Relaxed surfaces of ThSn2N (Cmcm)

Miller indices refer to the conventional cell with roughly a = 4.1 Å, b = 23.1 Å, c = 4.2 Å. A slab's termination, or an adsorbate's site, needn't be the most stable one. Unless it was free, the lattice is the bulk crystal's, which may come from another functional.

A (010) slab (2 N, 4 Sn and 2 Th atoms), relaxed in r2SCAN+rVV10:
8
Lattice="4.0252 0 0 0 4.1132 0 0 0 25.0905" pbc="T T F"
Sn 3.019 0 7.778
Sn 1.006 2.057 8.955
Th 3.019 0 11.404
N 3.019 2.057 12.524
N 1.006 0 12.567
Th 1.006 2.057 13.687
Sn 3.019 0 16.136
Sn 1.006 2.057 17.312
